Relaxed surfaces of AlBe8Mn18Si27 (P4mm)

Miller indices refer to the conventional cell with roughly a = 8.8 Å, c = 7.4 Å. A slab's termination, or an adsorbate's site, needn't be the most stable one. Unless it was free, the lattice is the bulk crystal's, which may come from another functional.

A (110) slab (2 Al, 16 Be, 36 Mn and 54 Si atoms), relaxed in r2SCAN with the first 36 atoms held:
108
Lattice="7.3927 0 0 0 12.4698 0 0 0 24.7167" pbc="T T F"
Al 1.292 0 11.342
Mn 3.777 0 11.342
Si 6.264 0 11.342
Si 4.921 2.085 11.342
Mn 7.38 2.092 11.342
Si 2.424 2.21 11.342
Be 1.203 4.202 11.342
Mn 3.758 4.169 11.342
Si 6.331 4.161 11.342
Mn 0 6.235 11.342
Si 2.411 6.235 11.342
Si 4.933 6.235 11.342
Be 1.203 8.268 11.342
Mn 3.758 8.301 11.342
Si 6.331 8.308 11.342
Si 2.424 10.26 11.342
Si 4.921 10.385 11.342
Mn 7.38 10.378 11.342
Si 4.921 0 13.426
Mn 7.38 0 13.434
Be 1.217 2.069 13.411
Mn 3.752 2.086 13.428
Si 6.333 2.084 13.426
Si 2.39 4.148 13.429
Si 4.927 4.158 13.419
Mn 7.389 4.159 13.418
Be 1.203 6.235 13.375
Mn 3.758 6.235 13.408
Si 6.331 6.235 13.415
Si 2.39 8.322 13.429
Si 4.927 8.312 13.419
Mn 7.389 8.311 13.418
Be 1.217 10.401 13.411
Mn 3.752 10.384 13.428
Si 6.333 10.386 13.426
Si 2.424 0 13.552
Si 6.31 0 7.101
Si 4.906 2.087 7.105
Si 6.309 4.16 7.121
Si 4.899 6.235 7.119
Si 6.309 8.31 7.121
Si 4.906 10.383 7.105
Be 1.245 0 7.218
Mn 0.013 2.084 7.219
Mn 0.013 6.235 7.221
Mn 0.013 10.386 7.219
Mn 3.746 0 7.285
Si 2.397 2.08 7.301
Be 1.262 4.159 7.281
Mn 3.723 4.16 7.315
Si 2.397 6.235 7.316
Be 1.262 8.31 7.281
Mn 3.723 8.31 7.315
Si 2.397 10.39 7.301
Si 2.457 0 9.18
Si 4.94 0 9.239
Mn 7.365 0 9.249
Si 6.304 2.086 9.233
Si 6.309 6.235 9.239
Si 6.304 10.384 9.233
Be 1.181 2.075 9.282
Mn 3.773 2.085 9.291
Si 2.416 4.163 9.288
Si 4.939 4.163 9.25
Mn 7.375 4.159 9.265
Be 1.178 6.235 9.289
Mn 3.772 6.235 9.302
Si 2.416 8.307 9.288
Si 4.939 8.307 9.25
Mn 7.375 8.311 9.265
Be 1.181 10.395 9.282
Mn 3.773 10.385 9.291
Si 2.421 6.235 15.431
Be 1.161 0 15.525
Mn 3.776 0 15.47
Si 6.299 0 15.529
Si 2.41 2.084 15.465
Si 4.937 2.08 15.505
Mn 7.374 2.074 15.495
Be 1.179 4.163 15.501
Mn 3.761 4.152 15.457
Si 6.306 4.155 15.518
Si 4.931 6.235 15.49
Mn 7.369 6.235 15.503
Be 1.179 8.307 15.501
Mn 3.761 8.318 15.457
Si 6.306 8.315 15.518
Si 2.41 10.386 15.465
Si 4.937 10.389 15.505
Mn 7.374 10.396 15.495
Mn 3.732 2.06 17.44
Mn 3.752 6.235 17.44
Mn 3.732 10.41 17.44
Mn 0.007 0 17.547
Si 2.409 0 17.481
Be 1.248 2.052 17.49
Si 2.429 4.06 17.48
Mn 7.374 4.122 17.542
Mn 7.374 8.348 17.542
Si 2.429 8.409 17.48
Be 1.248 10.418 17.49
Si 6.292 2.06 17.633
Si 4.897 4.136 17.638
Si 4.897 8.334 17.638
Si 6.292 10.41 17.633
Si 4.9 0 17.653
Al 1.266 6.235 17.726
Si 6.221 6.235 17.651

A (110) slab (2 Al, 16 Be, 36 Mn and 54 Si atoms), relaxed in r2SCAN:
108
Lattice="7.3927 0 0 0 12.4698 0 0 0 24.9349" pbc="T T F"
Si 2.482 0 7.165
Si 4.9 0 7.18
Si 6.3 2.097 7.194
Si 4.902 4.167 7.197
Si 6.312 6.235 7.208
Si 4.902 8.303 7.197
Si 6.3 10.373 7.194
Mn 7.37 0 7.265
Mn 0.012 4.164 7.31
Mn 0.012 8.305 7.31
Be 1.268 2.047 7.355
Mn 3.732 2.1 7.397
Si 2.399 4.159 7.394
Be 1.27 6.235 7.375
Mn 3.727 6.235 7.409
Si 2.399 8.311 7.394
Be 1.268 10.423 7.355
Mn 3.732 10.369 7.397
Al 1.273 0 9.332
Si 6.244 0 9.306
Si 4.933 2.085 9.337
Mn 7.364 2.091 9.345
Si 6.303 4.162 9.327
Si 4.944 6.235 9.339
Si 6.303 8.308 9.327
Si 4.933 10.385 9.337
Mn 7.364 10.378 9.345
Mn 3.782 0 9.369
Si 2.446 2.21 9.377
Be 1.164 4.198 9.375
Mn 3.777 4.17 9.395
Si 2.431 6.235 9.383
Mn 7.376 6.235 9.355
Be 1.164 8.271 9.375
Mn 3.777 8.3 9.395
Si 2.446 10.26 9.377
Si 4.928 0 11.423
Mn 7.381 0 11.43
Be 1.214 2.07 11.418
Mn 3.753 2.084 11.44
Si 6.331 2.083 11.427
Si 2.397 4.151 11.442
Si 4.935 4.159 11.434
Mn 7.391 4.158 11.429
Be 1.201 6.235 11.396
Mn 3.76 6.235 11.437
Si 6.327 6.235 11.428
Si 2.397 8.318 11.442
Si 4.935 8.311 11.434
Mn 7.391 8.312 11.429
Be 1.214 10.4 11.418
Mn 3.753 10.386 11.44
Si 6.331 10.387 11.427
Si 2.431 0 11.534
Si 2.431 6.235 13.401
Be 1.201 0 13.538
Mn 3.76 0 13.498
Si 6.327 0 13.507
Si 2.397 2.083 13.493
Si 4.935 2.076 13.501
Mn 7.391 2.077 13.506
Be 1.214 4.165 13.517
Mn 3.753 4.151 13.495
Si 6.331 4.152 13.508
Si 4.928 6.235 13.512
Mn 7.381 6.235 13.505
Be 1.214 8.305 13.517
Mn 3.753 8.319 13.495
Si 6.331 8.318 13.508
Si 2.397 10.386 13.493
Si 4.935 10.393 13.501
Mn 7.391 10.393 13.506
Mn 3.777 2.065 15.54
Mn 3.777 10.405 15.54
Si 2.431 0 15.552
Si 4.944 0 15.596
Mn 7.376 0 15.58
Be 1.164 2.036 15.56
Si 6.303 2.073 15.608
Si 2.446 4.025 15.558
Mn 7.364 4.143 15.59
Si 4.933 4.15 15.598
Al 1.273 6.235 15.603
Mn 3.782 6.235 15.566
Si 6.244 6.235 15.629
Si 4.933 8.32 15.598
Mn 7.364 8.326 15.59
Si 2.446 8.445 15.558
Be 1.164 10.433 15.56
Si 6.303 10.397 15.608
Mn 3.727 0 17.526
Si 2.399 2.076 17.541
Mn 3.732 4.135 17.538
Mn 3.732 8.335 17.538
Si 2.399 10.394 17.541
Be 1.27 0 17.56
Mn 0.012 2.07 17.625
Be 1.268 4.188 17.58
Be 1.268 8.281 17.58
Mn 0.012 10.399 17.625
Si 6.312 0 17.727
Si 4.902 2.068 17.737
Si 6.3 4.138 17.741
Mn 7.37 6.235 17.67
Si 6.3 8.332 17.741
Si 4.902 10.402 17.737
Si 2.482 6.235 17.769
Si 4.9 6.235 17.755

A (001) slab (2 Al, 16 Be, 36 Mn and 54 Si atoms), relaxed in r2SCAN with the first 36 atoms held:
108
Lattice="8.8175 0 0 0 8.8175 0 0 0 27.7346" pbc="T T F"
Mn 0 0 12.046
Mn 2.95 0 12.021
Mn 5.868 0 12.021
Mn 0 2.95 12.021
Mn 2.948 2.948 12.027
Mn 5.87 2.948 12.027
Mn 0 5.868 12.021
Mn 2.948 5.87 12.027
Mn 5.87 5.87 12.027
Si 1.474 1.474 13.19
Si 4.409 1.471 13.196
Si 7.343 1.474 13.19
Si 1.471 4.409 13.196
Si 4.409 4.409 13.202
Si 7.346 4.409 13.196
Si 1.474 7.343 13.19
Si 4.409 7.346 13.196
Si 7.343 7.343 13.19
Si 0 0 14.533
Si 2.948 0 14.602
Si 5.87 0 14.602
Si 0 2.948 14.602
Si 2.943 2.943 14.6
Si 5.875 2.943 14.6
Si 0 5.87 14.602
Si 2.943 5.875 14.6
Si 5.875 5.875 14.6
Mn 1.479 1.479 15.649
Mn 7.338 1.479 15.649
Mn 1.479 7.338 15.649
Mn 7.338 7.338 15.649
Mn 4.409 1.473 15.658
Mn 1.473 4.409 15.658
Mn 4.409 4.409 15.661
Mn 7.345 4.409 15.658
Mn 4.409 7.345 15.658
Si 0 0 7.051
Si 2.953 0 7.276
Si 5.865 0 7.276
Si 0 2.953 7.276
Si 2.955 2.955 7.275
Si 5.862 2.955 7.275
Si 0 5.865 7.276
Si 2.955 5.862 7.275
Si 5.862 5.862 7.275
Mn 1.486 1.486 8.28
Mn 4.409 1.477 8.314
Mn 7.332 1.486 8.28
Mn 1.477 4.409 8.314
Mn 4.409 4.409 8.333
Mn 7.34 4.409 8.314
Mn 1.486 7.332 8.28
Mn 4.409 7.34 8.314
Mn 7.332 7.332 8.28
Al 0 0 9.513
Be 2.919 0 9.503
Be 5.898 0 9.503
Be 0 2.919 9.503
Be 2.966 2.966 9.497
Be 5.852 2.966 9.497
Be 0 5.898 9.503
Be 2.966 5.852 9.497
Be 5.852 5.852 9.497
Si 4.409 1.456 10.656
Si 1.554 1.554 10.684
Si 7.264 1.554 10.684
Si 1.456 4.409 10.656
Si 4.409 4.409 10.682
Si 7.361 4.409 10.656
Si 1.554 7.264 10.684
Si 7.264 7.264 10.684
Si 4.409 7.361 10.656
Al 0 0 16.949
Be 2.925 0 16.889
Be 5.892 0 16.889
Be 0 2.925 16.889
Be 2.968 2.968 16.876
Be 5.849 2.968 16.876
Be 2.968 5.849 16.876
Be 5.849 5.849 16.876
Be 0 5.892 16.889
Si 4.409 1.459 18.064
Si 1.552 1.552 18.106
Si 7.265 1.552 18.106
Si 1.459 4.409 18.064
Si 4.409 4.409 18.091
Si 7.358 4.409 18.064
Si 1.552 7.265 18.106
Si 7.265 7.265 18.106
Si 4.409 7.358 18.064
Mn 0 0 19.385
Mn 2.947 0 19.361
Mn 5.87 0 19.361
Mn 0 2.947 19.361
Mn 2.948 2.948 19.367
Mn 5.87 2.948 19.367
Mn 0 5.87 19.361
Mn 2.948 5.87 19.367
Mn 5.87 5.87 19.367
Si 1.468 1.468 20.585
Si 4.409 1.475 20.568
Si 7.349 1.468 20.585
Si 1.475 4.409 20.568
Si 4.409 4.409 20.611
Si 7.343 4.409 20.568
Si 1.468 7.349 20.585
Si 4.409 7.343 20.568
Si 7.349 7.349 20.585

A (210) slab (3 Al, 24 Be, 54 Mn and 81 Si atoms), relaxed in r2SCAN with the first 54 atoms held:
162
Lattice="7.3927 0 0 0 19.7164 0 0 0 25.5037" pbc="T T F"
Be 1.217 1.326 11.087
Mn 3.752 1.305 11.097
Si 6.333 1.307 11.096
Be 1.203 7.929 11.107
Mn 3.758 7.898 11.097
Si 6.331 7.891 11.094
Be 1.217 14.465 11.104
Mn 3.752 14.454 11.083
Si 6.333 14.455 11.085
Si 2.424 16.472 11.625
Mn 0 9.858 11.75
Si 2.411 9.858 11.75
Si 4.933 9.858 11.75
Si 4.921 16.432 11.744
Mn 7.38 16.435 11.737
Si 4.921 3.284 11.756
Mn 7.38 3.282 11.763
Si 2.424 3.244 11.875
Be 1.217 5.252 12.396
Mn 3.752 5.262 12.417
Si 6.333 5.261 12.415
Be 1.203 11.787 12.393
Mn 3.758 11.818 12.403
Si 6.331 11.825 12.406
Be 1.217 18.39 12.413
Mn 3.752 18.411 12.402
Si 6.333 18.409 12.403
Si 2.424 13.677 13.023
Si 2.39 0.651 13.053
Si 4.927 0.658 13.066
Mn 7.389 0.659 13.067
Si 2.39 7.218 13.07
Si 4.927 7.231 13.064
Mn 7.389 7.232 13.063
Si 4.921 13.795 13.062
Mn 7.38 13.789 13.06
Mn 3.758 2.625 13.733
Si 6.331 2.627 13.726
Be 1.203 9.215 13.679
Mn 3.758 9.205 13.71
Si 6.331 9.203 13.717
Al 1.292 15.773 13.722
Mn 3.777 15.773 13.722
Si 6.264 15.773 13.722
Be 1.203 2.615 13.764
Si 2.39 4.612 14.373
Si 4.927 4.599 14.379
Mn 7.389 4.598 14.38
Si 2.39 11.178 14.39
Si 4.927 11.172 14.377
Mn 7.389 11.171 14.376
Si 4.921 17.751 14.381
Mn 7.38 17.758 14.383
Si 2.424 17.87 14.42
Si 6.208 2.684 7.11
Si 6.223 9.268 7.12
Si 6.221 15.819 7.109
Mn 3.789 2.73 7.252
Mn 3.78 9.294 7.292
Mn 3.782 15.841 7.281
Be 1.256 2.87 7.451
Be 1.238 9.42 7.486
Be 1.244 15.966 7.484
Si 2.469 4.719 7.714
Si 4.924 4.653 7.833
Si 4.925 11.213 7.842
Si 4.933 17.768 7.814
Mn 7.34 4.587 7.853
Si 2.419 11.235 7.897
Mn 7.371 11.152 7.878
Mn 7.373 17.707 7.867
Si 2.429 17.782 7.859
Si 6.32 6.598 8.419
Si 6.325 13.147 8.427
Si 6.313 19.704 8.413
Be 1.23 6.526 8.475
Mn 3.778 6.57 8.548
Be 1.221 13.115 8.472
Be 1.214 19.623 8.474
Mn 3.774 13.113 8.552
Mn 3.779 19.653 8.551
Si 2.442 1.781 9.012
Si 4.911 1.931 9.07
Mn 7.355 1.953 9.088
Si 2.429 8.471 9.101
Si 4.929 8.531 9.086
Mn 7.369 8.544 9.111
Si 2.431 15.023 9.105
Si 4.929 15.081 9.078
Mn 7.367 15.107 9.106
Be 1.193 17.06 9.718
Al 1.288 3.914 9.781
Mn 3.774 3.949 9.819
Si 6.236 3.935 9.78
Be 1.209 10.473 9.765
Mn 3.758 10.513 9.832
Si 6.303 10.515 9.79
Mn 3.769 17.081 9.813
Si 6.293 17.08 9.778
Si 4.929 5.926 10.431
Mn 7.381 5.925 10.438
Mn 0.001 12.485 10.439
Si 2.408 12.468 10.43
Si 4.932 12.488 10.428
Si 2.41 19.048 10.445
Si 4.934 19.061 10.429
Mn 7.39 19.056 10.432
Si 2.442 6.022 10.472
Be 1.179 0.049 15.043
Mn 3.766 0.003 15.01
Be 1.191 6.582 15.043
Mn 3.755 6.567 15.002
Mn 3.762 13.134 15.008
Be 1.194 13.16 15.022
Si 6.312 6.568 15.053
Si 6.31 13.13 15.057
Si 6.306 19.714 15.059
Si 2.406 8.565 15.638
Si 2.412 1.981 15.674
Si 4.956 1.974 15.697
Mn 7.383 1.976 15.681
Si 4.936 8.556 15.665
Mn 7.377 8.551 15.688
Si 4.952 15.116 15.703
Mn 7.374 15.114 15.692
Si 2.444 15.078 15.763
Be 1.168 3.981 16.305
Mn 3.761 3.957 16.331
Mn 3.761 10.549 16.328
Be 1.189 10.55 16.325
Be 1.192 17.133 16.327
Si 6.276 3.957 16.399
Si 6.285 10.537 16.387
Mn 3.764 17.113 16.355
Si 6.286 17.112 16.412
Si 2.44 5.872 16.909
Si 2.407 12.528 16.928
Si 2.41 19.09 16.944
Mn 7.361 5.884 16.971
Mn 0.002 12.464 16.969
Mn 7.389 19.046 16.969
Si 4.903 5.911 17.077
Si 4.918 12.484 17.086
Si 4.912 19.062 17.095
Mn 3.746 1.343 17.507
Mn 3.756 7.939 17.503
Mn 3.768 14.477 17.531
Be 1.207 1.215 17.566
Be 1.196 14.352 17.622
Si 6.314 1.255 17.704
Si 6.22 7.859 17.687
Si 6.315 14.395 17.711
Al 1.246 7.767 17.836
Si 2.333 3.105 18.061
Si 2.344 16.25 18.091
Mn 0 3.261 18.241
Si 2.413 9.861 18.153
Mn 7.376 9.894 18.258
Mn 0.007 16.399 18.253
Si 4.976 3.175 18.361
Si 4.954 9.813 18.372
Si 4.984 16.327 18.378
